Relaxed structures: P-3m1 Sc2C(01-11) on Pna21 ZnCl2(010)

4 cells of Sc2C(01-11) on 2 of ZnCl2(010), with [2-1-10] along [100]; the film is strained by −4.2% and −4.4% in the plane and +3.0% along its normal. The learned potential PET-MAD placed the film on the substrate, for up to three pairs of terminations. DFT then relaxed up to 6 Å on each side of the interface, with the rest of the substrate held and the rest of the film rigid, and the same atoms of each slab alone.

The interface (20 C, 40 Cl, 40 Sc and 20 Zn atoms), relaxed in r2SCAN+rVV10:
120
Lattice="0 6.3673 0 -12.1117 0 0 0 0 44.8" pbc="T T F"
Cl -8.187 2.832 6.94
Cl -2.131 2.832 6.94
Cl -11.246 0.463 7.18
Cl -5.19 0.463 7.18
Zn -9.164 1.141 7.708
Zn -3.108 1.141 7.708
Zn -12.103 5.844 9.042
Zn -6.047 5.844 9.042
Cl -8.317 5.902 9.047
Cl -2.261 5.902 9.047
Cl -11.333 3.71 9.139
Cl -5.277 3.71 9.139
Cl -11.347 0.525 10.931
Cl -5.291 0.525 10.931
Cl -8.332 2.723 10.989
Zn -6.055 2.659 10.993
Cl -2.277 2.723 10.989
Zn 0.001 2.659 10.993
Cl -11.368 3.648 12.898
Cl -5.312 3.648 12.898
Zn -9.095 3.723 12.884
Zn -3.039 3.723 12.884
Cl -8.33 5.857 12.905
Cl -2.274 5.857 12.905
Cl -11.368 0.464 14.758
Zn -9.095 0.539 14.771
Cl -5.312 0.464 14.758
Zn -3.039 0.539 14.771
Cl -8.33 2.673 14.751
Cl -2.274 2.673 14.751
Zn -6.067 5.828 16.65
Zn -0.011 5.828 16.65
Cl -11.358 3.694 16.67
Cl -5.302 3.694 16.67
Cl -8.34 5.903 16.663
Cl -2.284 5.903 16.663
Cl -11.358 0.51 18.516
Cl -5.302 0.51 18.516
Zn -6.067 2.644 18.536
Zn -0.011 2.644 18.536
Cl -8.34 2.719 18.523
Cl -2.284 2.719 18.523
Cl -2.334 5.877 20.272
Cl -11.379 3.648 20.429
Cl -5.328 3.666 20.427
Zn -3.052 3.735 20.403
Zn -9.108 3.773 20.38
Cl -8.329 5.895 20.352
Zn -3.08 0.539 22.135
Zn -9.217 0.584 22.142
Cl -8.397 2.713 22.272
Cl -2.312 2.675 22.282
Cl -11.412 0.334 22.395
Cl -5.316 0.522 22.423
Cl -2.097 5.756 23.837
Cl -8.354 6.024 24.062
Zn -5.178 0.941 24.742
Zn -11.487 6.105 24.745
Cl -10.838 2.752 25.127
Cl -4.853 4.188 25.205
Sc -9.086 1.086 26.244
Sc -3.007 5.827 26.22
Sc -9.124 4.342 26.263
Sc -3.2 2.643 26.495
C -7.842 2.712 26.944
C -1.78 1.068 27.012
C -1.808 4.239 27.032
C -7.82 5.893 27.08
Sc -0.296 2.661 27.335
Sc -6.337 4.301 27.385
Sc -6.324 1.11 27.462
Sc -0.262 5.84 27.455
Sc -8.335 2.704 29.148
Sc -2.272 1.074 29.188
Sc -2.27 4.258 29.205
Sc -8.349 5.877 29.204
C -0.762 2.668 29.648
C -6.831 1.111 29.665
C -6.828 4.28 29.656
C -0.761 5.854 29.668
Sc -11.391 1.09 30.091
Sc -5.336 2.698 30.083
Sc -11.39 4.255 30.089
Sc -5.346 5.873 30.095
Sc -7.258 1.088 31.959
Sc -1.202 2.68 31.959
Sc -7.258 4.271 31.959
Sc -1.202 5.863 31.959
C -11.784 1.095 32.315
C -5.729 2.687 32.315
C -11.784 4.278 32.315
C -5.729 5.87 32.315
Sc -4.195 1.096 32.67
Sc -10.251 2.688 32.67
Sc -4.195 4.279 32.67
Sc -10.251 5.871 32.67
Sc -0.023 1.096 34.566
Sc -6.079 2.688 34.566
Sc -0.023 4.28 34.566
Sc -6.079 5.872 34.566
C -4.559 1.098 34.929
C -10.614 2.689 34.929
C -4.559 4.281 34.929
C -10.614 5.873 34.929
Sc -9.078 1.098 35.249
Sc -3.022 2.689 35.249
Sc -9.078 4.281 35.249
Sc -3.022 5.873 35.249
Sc -4.829 1.097 37.171
Sc -10.885 2.688 37.171
Sc -4.829 4.28 37.171
Sc -10.885 5.872 37.171
C -9.337 1.099 37.481
C -3.281 2.691 37.481
C -9.337 4.283 37.481
C -3.281 5.875 37.481
Sc -1.921 1.097 37.928
Sc -7.977 2.688 37.928
Sc -1.921 4.28 37.928
Sc -7.977 5.872 37.928

The strained slab of P-3m1 Sc2C(01-11) alone (20 C and 40 Sc atoms), relaxed in r2SCAN+rVV10:
60
Lattice="0 6.3673 0 -12.1117 0 0 0 0 25.6" pbc="T T F"
Sc -9.427 1.091 7.148
Sc -3.369 2.682 7.144
Sc -9.423 4.274 7.14
Sc -3.369 5.866 7.144
C -1.996 1.091 7.594
C -8.051 2.683 7.594
C -1.995 4.274 7.594
C -8.051 5.866 7.594
Sc -6.497 1.091 7.898
Sc -0.441 2.682 7.899
Sc -6.496 4.274 7.899
Sc -0.441 5.866 7.899
Sc -2.28 1.09 9.814
Sc -8.336 2.683 9.815
Sc -2.28 4.274 9.814
Sc -8.336 5.866 9.815
C -6.816 1.091 10.161
C -0.76 2.682 10.161
C -6.816 4.274 10.161
C -0.76 5.866 10.161
Sc -11.369 1.091 10.562
Sc -5.314 2.683 10.562
Sc -11.37 4.275 10.562
Sc -5.314 5.867 10.562
Sc -7.197 1.089 12.463
Sc -1.142 2.681 12.463
Sc -7.197 4.272 12.463
Sc -1.142 5.864 12.463
C -11.724 1.096 12.819
C -5.668 2.688 12.819
C -11.724 4.279 12.819
C -5.668 5.871 12.819
Sc -4.134 1.097 13.174
Sc -10.19 2.689 13.174
Sc -4.134 4.28 13.174
Sc -10.19 5.872 13.174
Sc -12.074 1.097 15.07
Sc -6.018 2.689 15.07
Sc -12.074 4.281 15.07
Sc -6.018 5.872 15.07
C -4.498 1.099 15.433
C -10.554 2.691 15.433
C -4.498 4.282 15.433
C -10.554 5.874 15.433
Sc -9.017 1.099 15.753
Sc -2.961 2.69 15.753
Sc -9.017 4.282 15.753
Sc -2.961 5.874 15.753
Sc -4.768 1.098 17.675
Sc -10.824 2.689 17.675
Sc -4.768 4.281 17.675
Sc -10.824 5.873 17.675
C -9.276 1.1 17.985
C -3.22 2.692 17.985
C -9.276 4.284 17.985
C -3.22 5.876 17.985
Sc -1.86 1.098 18.432
Sc -7.916 2.689 18.432
Sc -1.86 4.281 18.432
Sc -7.916 5.873 18.432

The interface (20 C, 40 Cl, 40 Sc and 20 Zn atoms), relaxed in r2SCAN+rVV10:
120
Lattice="0 6.3673 0 -12.1117 0 0 0 0 44.8" pbc="T T F"
Cl -11.326 3.21 6.847
Cl -5.27 3.21 6.847
Cl -8.405 5.823 7.37
Cl -2.35 5.823 7.37
Zn -9.534 3.917 7.687
Zn -3.478 3.917 7.687
Cl -11.348 0.401 9.229
Cl -5.292 0.401 9.229
Zn -9.07 0.617 9.224
Zn -3.014 0.617 9.224
Cl -8.286 2.721 9.155
Cl -2.231 2.721 9.155
Cl -8.326 5.943 11.115
Cl -2.27 5.943 11.115
Cl -11.362 3.685 11.173
Cl -5.306 3.685 11.173
Zn -12.107 5.832 11.15
Zn -6.051 5.832 11.15
Cl -11.358 0.51 13.026
Cl -5.302 0.51 13.026
Zn -6.067 2.644 13.046
Zn -0.011 2.644 13.046
Cl -8.34 2.719 13.033
Cl -2.284 2.719 13.033
Cl -11.368 3.648 14.938
Cl -5.312 3.648 14.938
Zn -9.095 3.723 14.925
Zn -3.039 3.723 14.925
Cl -8.33 5.857 14.946
Cl -2.274 5.857 14.946
Cl -11.368 0.464 16.798
Zn -9.095 0.539 16.812
Cl -5.312 0.464 16.798
Zn -3.039 0.539 16.812
Cl -8.33 2.673 16.791
Cl -2.274 2.673 16.791
Cl -11.358 3.694 18.711
Cl -5.302 3.694 18.711
Zn -6.067 5.828 18.691
Zn -0.011 5.828 18.691
Cl -8.34 5.903 18.704
Cl -2.284 5.903 18.704
Zn -6.167 2.67 20.53
Cl -8.419 2.807 20.501
Cl -11.38 0.484 20.585
Cl -5.351 0.577 20.557
Zn -0.015 2.627 20.568
Cl -2.291 2.599 20.723
Cl -5.395 4.011 22.17
Cl -11.267 3.682 22.413
Zn -8.954 3.759 22.49
Zn -3.293 3.286 22.635
Cl -8.295 5.879 22.913
Cl -2.107 4.725 23.858
Cl -8.068 2.53 24.146
Cl -4.04 1.833 24.296
Zn -7.748 0.176 25.07
Zn -11.816 4.026 25.084
Cl -11.276 0.615 25.272
Cl -5.291 5.257 25.364
Sc -3.245 3.756 26.199
Sc -9.586 2.298 26.402
Sc -3.498 0.577 26.524
Sc -9.796 5.388 26.818
C -8.206 0.615 26.926
C -2.129 2.175 27.125
C -2.156 5.342 27.141
C -8.32 3.815 27.215
Sc -0.671 0.584 27.537
Sc -6.753 2.243 27.627
Sc -6.753 5.34 27.587
Sc -0.646 3.756 27.721
Sc -8.749 0.612 29.336
Sc -2.717 2.177 29.291
Sc -2.701 5.365 29.323
Sc -8.798 3.788 29.384
C -1.203 0.593 29.793
C -7.246 2.185 29.761
C -1.213 3.768 29.843
C -7.257 5.39 29.783
Sc -5.755 0.595 30.233
Sc -11.817 5.385 30.242
Sc -11.823 2.171 30.257
Sc -5.768 3.795 30.26
Sc -1.642 0.597 32.11
Sc -7.698 2.189 32.11
Sc -1.642 3.781 32.11
Sc -7.698 5.373 32.11
C -6.169 0.604 32.466
C -0.113 2.196 32.466
C -6.169 3.788 32.466
C -0.113 5.38 32.466
Sc -10.691 0.605 32.821
Sc -4.635 2.197 32.821
Sc -10.691 3.789 32.821
Sc -4.635 5.381 32.821
Sc -6.519 0.605 34.718
Sc -0.463 2.197 34.718
Sc -6.519 3.789 34.718
Sc -0.463 5.381 34.718
C -11.054 0.607 35.081
C -4.999 2.199 35.081
C -11.054 3.791 35.081
C -4.999 5.383 35.081
Sc -3.462 0.607 35.4
Sc -9.518 2.199 35.4
Sc -3.462 3.791 35.4
Sc -9.518 5.382 35.4
Sc -11.325 0.606 37.322
Sc -5.269 2.198 37.322
Sc -11.325 3.79 37.322
Sc -5.269 5.382 37.322
C -3.721 0.609 37.632
C -9.777 2.201 37.632
C -3.721 3.792 37.632
C -9.777 5.384 37.632
Sc -8.417 0.606 38.08
Sc -2.361 2.198 38.08
Sc -8.417 3.79 38.08
Sc -2.361 5.381 38.08
